Relaxed structures from a DFT study of these cases:
- H2O adsorbed on a full inhibitor layer of pivalic acid (bound by tBuCOOH + NH2* → C5H9O2* + NH3; 3.4 per nm²) on amorphous Si3N4 with 4.3 NH2 and 4.3 NH per nm²
- the reaction C5H9O2* + H2O → tBuCOOH + OH* at a full inhibitor layer of pivalic acid (bound by tBuCOOH + NH2* → C5H9O2* + NH3; 3.4 per nm²) on amorphous Si3N4 with 4.3 NH2 and 4.3 NH per nm²

They can include metastable forms and reference structures, such as a clean host or a free molecule. Learned potentials proposed many of the starting structures, and made any amorphous part.

A slab (C20H58N42O9Si31), relaxed in r2SCAN+rVV10 with the first 39 atoms held:
160
Lattice="10.7284 0 0 0.5929 10.8538 0 0 0 30" pbc="T T F"
H 2.188 4.547 6
H 5.754 2.33 6.18
H 10.494 4.261 6.169
H 3.997 7.335 6.398
H 6.981 8.052 6.417
H 3.483 2.948 6.589
H 6.258 10.457 6.727
H 5.228 4.859 6.786
Si 1.007 4.577 6.898
H 1.956 8.568 7.009
H 10.335 1.802 7.178
N 3.734 6.919 7.282
Si 5.192 1.868 7.478
N 3.711 2.662 7.536
N 8.811 6.255 7.483
H 2.967 10.382 7.474
N 5.474 0.144 7.553
H 8.732 0.884 7.606
H 11.187 8.916 7.608
N 0.959 6.191 7.706
Si 7.428 7.49 7.714
N 8.138 0.096 7.828
Si 4.791 5.75 7.882
Si 2.231 7.385 7.867
N 10.335 8.554 8.019
N 1.193 3.546 8.275
Si 10.277 6.88 8.401
N 3.258 10.443 8.433
Si 10.619 2.415 8.501
N 6.178 6.616 8.522
Si 6.697 0.455 8.707
N 6.376 2.136 8.839
Si 2.889 3.427 8.774
Si 9.291 9.658 8.783
Si 8.696 4.95 8.914
N 7.897 8.588 8.904
N 9.094 3.269 8.985
N 3.942 4.813 9.137
N 2.371 7.853 9.543
Si 2.273 0.801 9.615
N 0.551 1.15 9.564
Si 3.485 9.259 9.634
Si 7.493 3.034 9.837
N 9.789 5.974 9.791
N 7.272 4.743 9.886
N 3.078 2.28 10.013
N 4.981 8.628 10.004
Si 6.633 8.92 10.034
Si 6.42 6.198 10.214
N 7.105 10.532 10.331
N 9.654 10.539 10.29
Si 3.931 5.082 10.834
N 3.438 10.566 10.8
Si 10.532 0.266 10.885
Si 1.978 7.061 11.106
N 7.016 7.592 11.11
N 5.009 6.28 11.233
N 2.309 5.329 11.307
N 7.766 2.492 11.469
Si 10.03 5.752 11.452
Si 8.437 10.304 11.477
Si 3.657 2.456 11.639
Si 4.719 7.936 11.623
N 0.979 9.676 11.573
N 4.649 3.8 11.67
N 10.517 4.102 11.767
N 0.4 7.037 11.76
N 3.049 8.002 12.118
N 4.751 1.269 12.188
Si 4.395 10.707 12.248
N 10.487 1.348 12.276
Si 9.428 2.774 12.272
Si 1.419 4.228 12.336
N 8.994 8.831 12.276
Si 10.661 8.567 12.399
Si 6.459 1.691 12.49
N 8.727 6.024 12.537
Si 7.952 7.514 12.514
N 2.208 2.702 12.602
H 4.938 4.111 12.593
N 5.28 9.282 12.576
N 7.33 0.292 12.831
Si 2.16 9.364 12.804
Si 1.286 1.363 13.217
H 8.559 5.293 13.225
N 2.953 10.826 13.291
H 5.666 9.195 13.502
H 7.738 0.127 13.754
N 0.876 8.837 13.842
O 6.354 2.627 13.893
N 9.08 3.264 13.876
O 1.156 4.811 13.911
O 7.051 7.636 13.96
H 9.914 3.529 14.388
O 3.092 5.847 14.362
H 8.514 2.663 14.454
H 0.982 8.159 14.58
C 1.993 5.489 14.714
H 9.659 0.353 14.794
O 0.736 1.503 14.816
O 5.674 0.859 15.106
C 5.976 2.026 15.055
H 5.368 4.722 15.051
C 7.606 8.13 15.081
O 8.797 8.359 15.143
O 8.797 0.188 15.201
H 4.81 7.85 15.242
H 9.355 10.079 15.331
H 10.496 7.024 15.433
H 4.033 3.663 15.503
H 5.144 9.597 15.47
H 10.048 5.344 15.637
O 2.785 1.752 15.683
H 7.686 4.204 15.7
C 1.634 1.44 15.845
C 4.972 4.092 15.849
C 5.237 8.602 15.91
C 10.671 6.143 16.041
C 1.413 5.73 16.108
C 5.953 2.983 16.233
H 0.799 9.977 16.156
H 2.259 7.726 16.252
C 6.686 8.291 16.281
H 0.876 3.663 16.414
H 6.386 6.139 16.361
C 7.344 3.561 16.509
H 2.511 9.814 16.563
H 8.074 2.764 16.666
H 4.766 4.724 16.715
H 7.259 10.342 16.7
H 9.729 1.38 16.766
C 2.249 6.792 16.811
H 4.643 8.602 16.828
C 1.489 4.422 16.897
H 3.283 6.467 16.915
C 1.553 10.213 16.904
H 2.506 4.048 16.987
C 6.758 6.935 16.999
H 10.319 6.37 17.051
C 1.085 0.871 17.151
C 7.247 9.376 17.201
H 4.523 1.751 17.275
H 7.784 6.701 17.291
H 7.301 4.152 17.426
C 5.474 2.235 17.472
H 8.258 9.131 17.528
C 10.459 1.45 17.567
H 6.198 1.478 17.774
H 1.837 6.99 17.803
H 1.287 9.718 17.841
H 10.548 2.485 17.898
H 1.088 4.594 17.9
H 6.139 6.974 17.9
H 3.033 0.562 18.064
H 6.607 9.456 18.082
C 2.102 1.089 18.269
H 5.354 2.943 18.296
H 10.077 0.866 18.408
H 2.332 2.146 18.406
H 1.686 0.702 19.202

A slab (C20H58N42O9Si31), relaxed in r2SCAN+rVV10 with the first 39 atoms held:
160
Lattice="10.7284 0 0 0.5929 10.8538 0 0 0 30" pbc="T T F"
H 2.188 4.547 6
H 5.754 2.33 6.18
H 10.494 4.261 6.169
H 3.997 7.335 6.398
H 6.981 8.052 6.417
H 3.483 2.948 6.589
H 6.258 10.457 6.727
H 5.228 4.859 6.786
Si 1.007 4.577 6.898
H 1.956 8.568 7.009
H 10.335 1.802 7.178
N 3.734 6.919 7.282
Si 5.192 1.868 7.478
N 3.711 2.662 7.536
N 8.811 6.255 7.483
H 2.967 10.382 7.474
N 5.474 0.144 7.553
H 8.732 0.884 7.606
H 11.187 8.916 7.608
N 0.959 6.191 7.706
Si 7.428 7.49 7.714
N 8.138 0.096 7.828
Si 4.791 5.75 7.882
Si 2.231 7.385 7.867
N 10.335 8.554 8.019
N 1.193 3.546 8.275
Si 10.277 6.88 8.401
N 3.258 10.443 8.433
Si 10.619 2.415 8.501
N 6.178 6.616 8.522
Si 6.697 0.455 8.707
N 6.376 2.136 8.839
Si 2.889 3.427 8.774
Si 9.291 9.658 8.783
Si 8.696 4.95 8.914
N 7.897 8.588 8.904
N 9.094 3.269 8.985
N 3.942 4.813 9.137
N 2.371 7.853 9.543
Si 2.271 0.8 9.614
N 0.551 1.151 9.563
Si 3.483 9.259 9.639
Si 7.489 3.034 9.841
N 9.786 5.982 9.786
N 7.275 4.749 9.894
N 3.076 2.28 10.01
N 4.981 8.624 9.986
Si 6.623 8.931 10.014
Si 6.411 6.202 10.219
N 7.103 10.534 10.327
N 9.654 10.546 10.283
Si 3.933 5.075 10.836
N 3.429 10.568 10.802
Si 10.532 0.268 10.882
Si 2.007 7.069 11.114
N 5.006 6.274 11.234
N 6.955 7.631 11.154
N 2.318 5.331 11.324
Si 10.049 5.755 11.438
N 7.754 2.478 11.472
Si 8.441 10.299 11.465
Si 3.643 2.451 11.639
Si 4.781 7.948 11.638
N 0.982 9.684 11.58
N 4.644 3.789 11.675
N 10.519 4.099 11.735
N 0.421 7.036 11.757
N 3.084 8.026 12.11
N 4.736 1.261 12.183
N 9.013 8.82 12.238
N 10.459 1.353 12.268
Si 9.418 2.789 12.256
Si 1.411 4.225 12.334
Si 4.367 10.707 12.268
Si 10.677 8.564 12.396
Si 6.436 1.68 12.49
N 8.737 6.024 12.508
Si 7.973 7.514 12.513
N 2.187 2.694 12.593
H 4.933 4.1 12.598
N 5.229 9.288 12.663
N 7.258 0.237 12.828
Si 2.166 9.361 12.811
H 6.144 9.497 13.04
Si 1.251 1.361 13.207
H 8.547 5.278 13.178
N 2.93 10.84 13.296
H 7.751 0.186 13.726
N 9.062 3.306 13.846
N 0.89 8.815 13.845
O 6.356 2.608 13.901
O 1.089 4.79 13.902
O 7.136 7.614 13.974
H 8.45 2.743 14.416
H 9.888 3.561 14.374
O 2.957 5.891 14.461
H 1.013 8.112 14.556
C 1.85 5.504 14.747
O 0.704 1.439 14.813
H 9.496 0.708 15.03
O 5.468 0.913 15.081
C 5.89 2.041 15.053
H 5.53 4.778 15.075
C 7.585 8.216 15.095
O 8.688 8.719 15.156
H 4.891 8.835 15.214
O 8.562 0.59 15.257
H 9.862 5.507 15.322
H 5.011 7.079 15.298
H 10.351 7.192 15.461
H 9.078 10.507 15.505
O 2.676 2.08 15.641
H 4.087 3.9 15.591
C 1.665 1.443 15.787
H 7.786 4.064 15.792
C 5.194 8 15.847
C 5.086 4.205 15.892
C 10.443 6.21 15.919
H 3.019 9.771 16.024
C 1.162 5.752 16.093
C 5.942 2.984 16.248
H 11.258 10.088 16.188
H 2.049 7.729 16.346
C 6.644 8.146 16.282
H 0.531 3.688 16.379
H 7.104 6.02 16.468
C 7.381 3.411 16.563
H 6.544 10.291 16.607
H 8.033 2.543 16.674
H 4.565 7.995 16.737
H 5.001 4.864 16.759
C 1.146 4.438 16.88
H 9.984 6.275 16.907
C 1.961 6.784 16.882
C 3.142 10.367 16.929
H 4.131 10.821 16.892
C 1.436 0.567 17.019
H 2.147 4.031 17.012
H 2.971 6.423 17.075
C 7.084 6.914 17.087
C 6.833 9.392 17.148
C 0.688 10.705 17.074
H 9.993 0.549 17.178
H 4.371 1.903 17.258
C 5.372 2.267 17.468
H 7.38 3.962 17.507
H 8.073 7.068 17.519
H 7.871 9.49 17.473
H 6.001 1.423 17.755
H 1.466 6.978 17.836
H 3.077 9.702 17.794
H 0.712 4.628 17.865
H 6.372 6.751 17.9
H 0.682 10.046 17.946
H 6.203 9.303 18.037
C 1.615 1.411 18.286
H 2.551 1.965 18.273
H 5.331 2.966 18.307
H 0.791 2.116 18.41
H 1.62 0.744 19.151

A slab (C15H48N42O7Si31), relaxed in r2SCAN+rVV10 with the first 39 atoms held:
143
Lattice="10.7284 0 0 0.5929 10.8538 0 0 0 30" pbc="T T F"
H 2.188 4.547 6
H 5.754 2.33 6.18
H 10.494 4.261 6.169
H 3.997 7.335 6.398
H 6.981 8.052 6.417
H 3.483 2.948 6.589
H 6.258 10.457 6.727
H 5.228 4.859 6.786
Si 1.007 4.577 6.898
H 1.956 8.568 7.009
H 10.335 1.802 7.178
N 3.734 6.919 7.282
Si 5.192 1.868 7.478
N 3.711 2.662 7.536
N 8.811 6.255 7.483
H 2.967 10.382 7.474
N 5.474 0.144 7.553
H 8.732 0.884 7.606
H 11.187 8.916 7.608
N 0.959 6.191 7.706
Si 7.428 7.49 7.714
N 8.138 0.096 7.828
Si 4.791 5.75 7.882
Si 2.231 7.385 7.867
N 10.335 8.554 8.019
N 1.193 3.546 8.275
Si 10.277 6.88 8.401
N 3.258 10.443 8.433
Si 10.619 2.415 8.501
N 6.178 6.616 8.522
Si 6.697 0.455 8.707
N 6.376 2.136 8.839
Si 2.889 3.427 8.774
Si 9.291 9.658 8.783
Si 8.696 4.95 8.914
N 7.897 8.588 8.904
N 9.094 3.269 8.985
N 3.942 4.813 9.137
N 2.371 7.853 9.543
N 0.555 1.147 9.549
Si 2.272 0.803 9.609
Si 3.481 9.261 9.636
Si 7.489 3.033 9.838
N 9.792 5.972 9.792
N 7.273 4.743 9.892
N 3.079 2.279 10.009
N 4.984 8.645 10.015
Si 6.641 8.92 10.038
Si 6.419 6.2 10.216
N 7.118 10.531 10.337
N 9.664 10.546 10.283
Si 3.929 5.087 10.833
N 3.427 10.57 10.798
Si 10.542 0.273 10.881
Si 1.978 7.072 11.117
N 7.016 7.59 11.107
N 5.004 6.287 11.233
N 2.313 5.339 11.325
N 7.749 2.467 11.469
Si 10.03 5.755 11.456
Si 8.462 10.312 11.474
Si 3.667 2.459 11.628
N 4.664 3.8 11.649
Si 4.718 7.945 11.626
N 0.978 9.682 11.579
N 10.513 4.102 11.777
N 0.398 7.045 11.767
N 3.05 8.018 12.122
N 4.757 1.256 12.161
N 10.499 1.366 12.247
Si 4.386 10.706 12.241
Si 9.422 2.767 12.282
N 8.989 8.828 12.262
Si 1.418 4.239 12.351
Si 10.659 8.578 12.411
Si 6.467 1.66 12.484
N 8.726 6.031 12.536
Si 7.942 7.517 12.519
N 2.235 2.722 12.607
H 4.975 4.104 12.566
N 5.293 9.287 12.592
Si 2.155 9.38 12.817
N 7.448 0.339 12.862
Si 1.286 1.397 13.219
H 8.559 5.295 13.221
N 2.956 10.843 13.297
H 5.467 9.158 13.578
H 7.969 10.65 13.713
O 6.248 2.547 13.922
N 9 3.27 13.873
O 1.121 4.818 13.915
N 0.872 8.854 13.854
O 7.067 7.599 13.965
H 8.299 2.745 14.373
H 9.82 3.387 14.457
O 2.864 6.101 14.497
H 0.986 8.192 14.604
O 0.829 1.767 14.752
C 1.8 5.597 14.766
H 5.094 4.544 14.873
O 5.554 0.679 14.971
C 5.714 1.88 14.974
H 0.264 1.093 15.143
H 3.633 3.587 15.131
H 4.659 7.769 15.102
C 7.441 8.294 15.074
O 8.456 8.944 15.121
H 9.796 5.436 15.339
H 10.246 7.14 15.431
H 4.931 9.488 15.541
C 4.546 3.953 15.606
H 6.292 6.004 15.912
C 10.352 6.171 15.921
C 5.04 8.451 15.865
H 7.279 3.844 16.048
C 5.371 2.783 16.138
C 1.086 5.75 16.114
H 0.647 3.611 16.219
C 6.489 8.137 16.253
H 4.264 4.618 16.424
H 1.837 7.768 16.497
H 3.635 1.619 16.721
C 6.585 6.679 16.712
C 6.692 3.262 16.759
C 1.106 4.389 16.827
H 4.413 8.324 16.75
H 9.887 6.257 16.906
H 7.598 6.426 17.031
C 1.825 6.78 16.964
H 6.923 10.107 17.032
H 7.29 2.414 17.102
H 2.124 4.072 17.057
H 2.862 6.482 17.121
C 4.558 1.998 17.165
C 6.945 9.072 17.371
H 5.119 1.149 17.554
H 6.479 3.896 17.622
H 5.911 6.523 17.559
H 7.961 8.839 17.69
H 0.557 4.476 17.768
H 1.335 6.869 17.935
H 4.299 2.654 17.999
H 6.274 8.966 18.226
